Relaxed structures: Be3Ru on amorphous Al2O3

The learned potential PET-MAD made the oxide and the electrode by melting and quenching. DFT then relaxed the atoms toward forces of 0.1 eV/Å.

A periodic stack of oxide and electrode (Al58Be96O87Ru32), relaxed in r2SCAN:
273
Lattice="10.5 0 0 0 10.5 0 0 0 27.5901" pbc="T T T"
O 10.29 7.53 0.149
O 6.003 0.037 0.314
O 4.646 2.616 0.343
O 6.903 4.195 0.392
O 4.109 5.546 0.477
Al 5.902 8.842 0.539
O 0.441 1.783 0.796
Al 0.732 3.549 0.839
Al 5.262 4.248 0.837
O 7.581 8.278 0.959
Al 5.768 1.423 1.244
Al 2.467 5.497 1.158
O 0.406 9.756 1.281
O 4.541 8.514 1.546
Al 8.01 3.649 1.59
O 2.308 3.796 1.738
O 9.782 4.094 1.714
Al 0.324 8.031 1.919
O 7.393 1.957 1.97
O 1.83 6.921 1.978
Al 0.645 0.712 2.284
O 5.019 4.168 2.638
O 9.347 7.073 2.636
O 4.709 1.469 2.693
Al 3.539 2.926 2.738
Al 7.73 7.887 2.816
O 2.234 0.993 2.935
O 6.202 6.888 2.933
O 7.79 4.696 2.978
Al 9.575 5.304 3.147
Al 4.696 7.819 3.084
Al 8.002 0.894 3.292
O 7.428 9.674 3.335
O 9.762 0.804 3.369
Al 3.708 0.319 3.593
Al 6.226 5.206 3.583
Al 1.945 6.911 3.794
O 0.852 8.389 3.786
O 0.842 5.47 3.887
O 3.741 6.6 3.944
O 4.282 9.205 4.178
O 2.959 3.325 4.349
O 10.435 2.777 4.876
O 9.26 5.177 4.937
O 7.643 7.682 4.857
O 7.795 1.4 4.999
Al 7.525 9.398 5.15
O 3.801 0.939 5.254
Al 9.727 1.098 5.334
Al 1.488 3.36 5.339
O 6.51 5.32 5.36
Al 0.065 8.907 5.367
Al 0.405 6.017 5.598
O 9.115 9.867 5.63
O 0.88 0.044 5.69
O 2.021 6.794 5.679
Al 3.942 2.794 5.787
Al 3.714 6.337 5.8
Al 8.113 6.262 5.813
Al 4.588 9.357 5.987
O 9.963 7.374 6.113
O 6.192 10.086 6.101
O 5.647 2.683 6.216
Al 9.466 3.742 6.171
O 4.091 4.671 6.234
Al 2.36 0.659 6.324
O 2.342 2.401 6.621
O 0.699 4.518 6.568
O 4.696 7.624 6.578
Al 6.745 1.302 6.734
Al 5.807 4.434 6.799
O 9.38 2.112 6.924
O 8.468 4.967 7.115
O 3.248 9.837 7.07
Be 0.915 4.743 8.126
Be 5.186 7.419 8.109
Be 9.008 1.604 8.322
Be 2.978 9.348 8.464
Be 8.816 5.308 8.558
Be 6.538 3.324 8.904
Be 6.021 5.365 9.033
Be 2.369 6.167 9.071
Be 0.635 7.187 9.076
Be 6.319 9.671 9.301
Ru 7.021 1.304 9.458
Be 8.426 9.392 9.496
Be 2.547 4.198 9.73
Be 0.415 2.643 9.83
Ru 6.748 7.39 9.819
Be 1.468 0.247 9.896
Be 9.042 7.138 9.87
Be 4.213 6.35 9.987
Be 0.069 9.126 9.964
Be 4.868 2.192 10.125
Ru 0.027 5.141 10.052
Ru 2.443 8.211 10.119
Be 8.677 2.991 10.245
Be 4.685 8.521 10.222
Ru 9.698 0.775 10.353
Be 7.916 5.26 10.487
Be 3.466 10.469 10.512
Be 2.866 2.315 10.94
Be 6.312 3.35 11.139
Be 7.765 0.036 11.22
Be 5.615 0.42 11.193
Be 5.891 5.542 11.222
Be 2.283 5.917 11.196
Be 0.533 7.303 11.219
Be 1.343 3.857 11.477
Ru 4.037 4.327 11.48
Be 6.37 8.819 11.539
Be 1.018 1.408 11.561
Ru 8.877 8.598 11.716
Be 9.35 6.29 11.86
Ru 1.061 9.581 11.979
Be 9.338 4.259 12.066
Be 4.682 7.13 12.07
Be 7.245 6.827 12.221
Ru 7.813 2.063 12.312
Be 2.7 0.686 12.367
Ru 4.058 9.341 12.456
Be 9.572 0.344 12.557
Ru 4.668 1.887 12.554
Be 7.3 4.624 12.579
Be 10.111 2.409 12.698
Be 2.24 7.658 12.684
Ru 0.802 5.454 13.003
Ru 2.076 2.771 13.218
Be 3.113 5.649 13.325
Be 0.014 7.547 13.259
Be 7.855 9.947 13.286
Be 5.769 0.046 13.522
Be 5.907 8.36 13.576
Be 0.979 0.772 13.683
Ru 5.601 5.8 13.748
Be 6.146 3.219 13.839
Be 4.173 3.877 13.79
Ru 8.704 5.761 14.027
Be 8.112 7.945 14.019
Be 8.358 3.491 14.053
Be 3.679 0.627 14.185
Be 3.963 7.598 14.188
Be 2.087 9.344 14.207
Be 7.362 1.298 14.342
Be 10.439 3.773 14.328
Ru 10.017 9.439 14.296
Ru 9.51 1.706 14.937
Be 1.919 4.369 15.007
Ru 1.835 7.03 15.087
Be 3.417 2.639 15.302
Be 9.786 7.48 15.341
Be 4.785 9.573 15.322
Ru 5.472 1.437 15.42
Be 1.349 2.182 15.403
Be 7.027 5.089 15.414
Be 3.745 5.427 15.447
Be 6.286 7.471 15.352
Ru 7.216 9.564 15.404
Be 0.103 5.539 15.552
Be 0.716 0.194 15.697
Be 7.296 2.966 16.05
Ru 5.168 3.866 16.096
Be 8.905 4.503 16.105
Be 2.821 8.919 16.169
Ru 2.861 0.649 16.324
Be 0.739 8.711 16.266
Be 3.822 7.193 16.42
Be 9.296 9.963 16.425
Be 7.725 1.024 16.48
Be 0.198 3.395 16.478
Be 5.734 6.047 16.686
Ru 8.116 6.967 16.716
Be 1.993 5.664 16.946
Be 5.794 0.036 17.115
Ru 2.48 3.455 17.381
Be 0.114 6.999 17.37
Be 4.416 1.845 17.478
Ru 5.434 8.314 17.463
Ru 0.215 1.297 17.601
Be 8.889 2.808 17.732
Be 7.625 9.007 17.788
Be 3.695 9.697 17.948
Be 1.53 9.97 17.866
Ru 7.322 4.658 18.041
Ru 10.291 4.94 17.998
Ru 6.625 2.077 18.08
Ru 4.1 5.709 18.076
Ru 2.226 7.798 18.074
Ru 9.985 8.964 18.339
Be 8.534 0.521 18.414
Be 2.327 1.499 18.365
Be 4.896 3.711 18.392
Be 6.472 6.732 18.602
Be 0.669 3.045 18.848
Be 8.771 6.589 18.965
Be 1.978 5.092 19.208
Be 6.123 10.463 19.158
Be 4.285 7.622 19.33
Be 10.432 0.302 19.603
Be 9.211 4.393 19.731
Be 0.233 6.945 19.761
Be 8.622 8.695 19.988
Al 1.441 9.024 20.235
Al 7.004 4.323 20.483
O 5.738 0.012 20.688
O 2.177 5.094 20.869
O 4.307 7.776 20.894
O 0.291 0.019 21.117
O 8.687 3.811 21.053
O 0.902 7.528 21.136
O 2.734 10.15 21.081
Al 4.386 9.511 21.276
O 0.599 2.535 21.405
O 6.068 2.948 21.35
Al 3.366 6.329 21.385
Al 8.583 6.804 21.513
O 8.458 8.67 21.542
Al 6.65 1.23 21.627
O 3.058 2.461 21.672
Al 1.758 1.037 21.776
O 8.421 1.073 21.762
O 7.12 5.769 21.784
Al 1.781 3.726 21.863
Al 9.424 2.542 21.976
Al 4.514 3.308 22.122
O 4.557 5.136 22.14
Al 9.442 9.952 22.32
O 9.599 6.571 22.999
O 2.703 7.092 22.969
Al 0.832 7.404 23.008
O 4.652 9.344 22.988
Al 6.056 5.467 23.147
O 0.419 9.083 23.242
O 5.945 1.141 23.253
O 1.44 1.058 23.555
O 1.729 3.966 23.635
O 9.71 2.896 23.694
Al 4.04 7.88 23.827
O 4.455 3.338 23.91
O 6.833 4.07 24.04
O 5.728 7.029 24.02
O 9.145 10.466 24.036
Al 5.128 10.37 24.388
Al 5.914 2.441 24.512
Al 0.925 2.509 24.549
Al 0.411 10.362 24.508
Al 3.134 4.182 24.743
Al 8.407 3.493 24.756
Al 9.428 6.338 24.775
O 0.615 6.806 24.99
O 6.666 9.667 25.072
O 3.86 9.041 25.199
O 3.736 5.71 25.316
Al 6.625 7.912 25.295
Al 8.081 0.296 25.393
O 4.814 1.29 25.449
O 7.532 2.015 25.354
O 9.128 4.831 25.523
O 0.157 1.397 25.72
O 8.31 7.524 25.676
O 2.481 2.918 25.835
O 0.98 9.551 25.995
Al 2.654 9.313 26.476
Al 3.608 1.755 26.651
Al 0.995 6.746 26.692
Al 4.112 6.684 26.701
O 5.611 7.651 26.737
O 8.986 10.113 26.815
O 2.581 7.568 26.991
Al 0.244 0.32 27.189
O 2.827 0.346 27.261
Al 8.82 8.373 27.254
O 1.227 5.125 27.509

A periodic stack of oxide and electrode (Al58Be96O87Ru32), relaxed in r2SCAN:
273
Lattice="10.5 0 0 0 10.5 0 0 0 28.289" pbc="T T T"
O 4.398 2.965 0.014
O 7.721 9.738 0.041
Al 3.453 1.448 0.072
Al 1.831 5.688 0.345
O 4.787 0.1 0.405
Al 9.085 5.457 0.374
O 5.483 7.674 0.376
Al 6.012 3.407 0.605
O 8.43 3.754 0.591
Al 4.195 8.948 0.575
Al 9.522 9.732 0.796
Al 6.483 0.164 0.857
O 6.855 1.874 0.897
O 0.206 5.154 0.943
O 0.919 9.774 0.865
O 9.557 0.989 0.96
O 8.055 6.583 1.05
O 1.94 7.272 1.194
Al 0.959 1.031 1.378
Al 8.567 2.272 1.649
O 5.64 4.987 1.554
Al 6.476 6.699 1.601
O 2.826 1.483 1.873
O 2.427 4.665 1.862
O 3.683 9.057 2.276
O 0.21 2.585 2.393
Al 0.784 4.248 2.39
Al 4.056 4.941 2.407
O 9.144 9.075 2.387
O 6.422 9.908 2.481
Al 2.616 7.714 2.766
O 0.743 0.227 3.206
O 7.849 2.348 3.228
O 3.959 6.541 3.163
O 6.681 7.433 3.265
Al 3.46 2.105 3.373
Al 4.858 9.836 3.405
Al 7.723 9.092 3.522
O 4.321 3.699 3.634
Al 10.493 9.182 3.568
O 4.859 1.083 3.778
Al 0.553 1.754 3.996
O 1.342 8.037 3.976
O 0.433 4.574 4.051
Al 6.601 1.62 4.179
Al 5.237 7.142 4.31
O 2.101 2.526 4.448
O 4.787 8.733 4.721
O 7.368 0.122 4.756
O 9.16 8.888 4.76
Al 4.945 4.026 5.295
O 5.662 5.691 5.275
O 10.196 1.262 5.413
O 6.188 2.78 5.514
Al 1.986 4.105 5.526
Al 9.943 4.848 5.459
O 2.236 5.845 5.604
O 8.267 4.505 5.713
O 10.039 6.547 5.724
Al 1.21 7.222 5.688
Al 8.692 0.364 5.905
O 3.58 3.698 6.348
Al 7.133 5.758 6.326
Al 9.29 8.071 6.411
O 0.459 3.695 6.465
Al 7.414 3.216 6.75
O 7.68 7.305 6.829
O 0.619 8.433 6.867
O 8.497 1.907 6.956
Al 10.326 2.116 7.054
O 9.01 9.723 7.153
O 6.722 4.603 7.585
Be 3.797 3.578 7.861
O 0.641 0.833 7.983
Al 10.413 9.481 8.307
Be 7.409 7.503 8.413
Be 6.063 5.069 8.925
Be 1.775 0.538 9.14
Be 4.14 5.85 9.249
Be 3.952 1.444 9.333
Be 4.877 9.573 9.361
Be 0.029 1.472 9.614
Be 6.888 9.318 9.656
Be 8.608 0.082 9.778
Ru 4.542 3.55 9.838
Be 2.431 4.383 9.849
Be 1.759 8.803 9.942
Be 0.235 3.51 10.027
Be 10.033 6.192 9.962
Be 3.594 7.919 9.959
Ru 6.113 0.956 10.087
Be 1.935 6.652 10.066
Ru 5.76 7.279 10.056
Ru 8.788 8.171 10.113
Be 6.768 3.308 10.562
Be 7.655 6.072 10.611
Ru 2.082 2.238 10.707
Ru 3.265 10.264 10.734
Ru 8.699 2.065 10.787
Be 5.71 5.074 11.043
Ru 0.322 10.161 10.976
Be 9.188 4.352 11.1
Be 3.752 5.941 11.248
Be 0.275 7.794 11.177
Ru 1.036 5.212 11.432
Be 4.42 1.593 11.581
Be 5.448 9.881 11.559
Be 7.722 10.075 11.562
Be 3.415 3.757 11.739
Be 7.267 7.92 11.682
Be 0.162 2.487 11.927
Be 9.281 6.381 12.033
Be 6.838 1.68 12.149
Be 2.001 8.92 12.207
Be 5.402 3.359 12.549
Ru 7.486 4.566 12.521
Be 5.673 6.552 12.51
Be 4.105 8.185 12.473
Be 1.739 0.891 12.555
Be 9.548 0.633 12.704
Be 2.515 6.67 12.915
Ru 9.102 8.665 12.906
Be 1.8 3.619 13.033
Be 8.716 2.637 13.078
Be 10.02 4.381 13.123
Be 0.54 7.437 13.238
Be 3.612 10.17 13.152
Ru 6.189 8.766 13.426
Ru 4.083 5.057 13.48
Be 7.529 6.691 13.477
Be 7.601 0.127 13.619
Be 5.493 0.552 13.726
Ru 3.55 2.103 13.721
Be 0.528 9.741 13.704
Ru 0.493 2.305 14.28
Ru 6.641 2.406 14.299
Be 9.45 6.316 14.324
Ru 1.179 5.466 14.379
Be 4.778 7.195 14.447
Be 6.319 4.848 14.505
Ru 2.317 8.433 14.508
Be 2.254 0.413 14.771
Be 8.025 8.213 14.794
Be 8.82 1.482 14.855
Be 4.469 9.326 15.026
Be 9.11 9.916 14.974
Be 2.701 3.832 15.117
Ru 8.756 3.985 15.052
Be 3.056 6.333 15.065
Be 4.84 3.358 15.173
Be 10.396 8.171 15.23
Be 4.63 1.176 15.671
Ru 6.765 10.478 15.681
Be 7.944 6.077 15.832
Be 6.17 8.253 15.774
Be 0.421 4.049 15.917
Be 4.5 5.195 15.879
Ru 0.46 10.432 16.176
Be 1.653 2.022 16.369
Be 7.614 2.286 16.379
Be 1.727 7.192 16.38
Be 9.853 2.358 16.468
Ru 10.12 6.129 16.627
Be 2.658 9.516 16.633
Ru 6.534 4.276 16.794
Be 5.993 6.35 16.823
Be 8.653 0.44 16.93
Be 2.234 5.114 16.861
Ru 8.551 8.471 16.909
Ru 4.101 7.47 16.969
Be 5.096 9.686 17.099
Ru 3.694 3.1 17.219
Be 5.786 1.753 17.436
Be 8.934 4.312 17.422
Be 0.448 8.472 17.45
Be 6.429 8.058 17.815
Be 7.912 6.34 17.916
Be 0.022 1.297 17.977
Be 4.438 5.118 17.96
Ru 0.647 3.595 18.137
Be 1.43 10.283 18.395
Be 2.145 1.914 18.538
Be 9.585 9.888 18.496
Ru 6.928 10.227 18.486
Ru 8.31 2.357 18.55
Ru 1.621 6.581 18.554
Be 9.738 7.168 18.57
Ru 3.994 0.44 18.761
Be 5.907 3.635 18.806
Be 2.903 8.702 18.776
Be 2.596 4.41 18.988
Ru 5.92 6.185 19.235
Be 7.905 8.239 19.188
Be 5.132 8.822 19.19
Be 3.732 6.684 19.307
Be 6.126 1.503 19.525
Be 4.038 2.645 19.529
Be 7.721 4.582 19.526
Be 0.791 8.462 19.63
Be 10.449 2.014 19.799
Be 8.185 0.579 20.119
Be 2.421 0.394 20.241
Al 10.17 4.242 20.317
O 3.623 3.612 20.809
Al 9.586 6.84 20.834
O 8.516 4.909 20.903
O 0.323 8.232 21.072
O 10.419 2.624 21.241
Al 4.837 5.013 21.414
O 0.372 5.542 21.373
O 8.581 0.48 21.648
O 2.168 0.896 21.705
O 6.319 6.057 21.684
Al 2.753 2.584 21.937
O 8.398 7.772 21.859
Al 9.213 2.002 22.348
Al 1.792 5.507 22.383
O 3.52 5.996 22.388
Al 7.476 4.729 22.514
Al 8.686 9.414 22.466
Al 1.062 8.49 22.572
O 2.754 8.949 22.6
Al 3.414 0.13 22.776
O 5.842 3.869 22.757
Al 6.886 7.329 22.818
O 1.998 3.807 23.005
O 3.962 1.863 23.052
O 8.634 3.492 23.176
O 10.271 9.412 23.339
O 1.32 6.934 23.419
Al 3.562 7.513 23.42
O 5.297 7.846 23.494
O 7.319 9.203 23.58
Al 5.319 2.621 23.945
O 7.668 6.042 23.873
O 9.626 1.474 24.003
O 4.209 10.175 24.282
Al 5.764 9.345 24.395
O 6.545 1.484 24.56
Al 9.892 3.261 24.655
Al 2.497 3.7 24.731
O 10.109 5.048 24.837
Al 8.189 1.208 25.062
Al 0.787 6.365 25.127
Al 10.237 9.397 25.091
O 2.301 5.373 25.154
O 3.109 7.88 25.157
O 1.189 2.653 25.345
O 4.208 3.441 25.26
Al 8.661 6.283 25.344
O 9.945 7.603 25.268
O 1.146 10.104 25.815
O 8.732 10.126 25.765
Al 3.545 9.562 25.941
O 8.748 2.654 25.996
O 5.381 9.024 26.141
O 4.899 6.097 26.299
Al 3.109 6.487 26.321
O 7.507 7.467 26.315
Al 1.608 1.221 26.384
O 3.329 0.772 26.602
Al 5.836 7.453 26.838
Al 4.581 4.281 26.856
O 8.783 5.33 26.92
O 1.357 6.793 27.029
Al 8.363 8.844 26.964
Al 8.051 3.758 27.099
O 6.342 3.98 27.226
O 3.165 5.16 27.63
O 3.037 8.728 27.57
O 9.893 8.522 27.782
O 1.577 1.712 28.08
Al 1.256 8.385 28.069
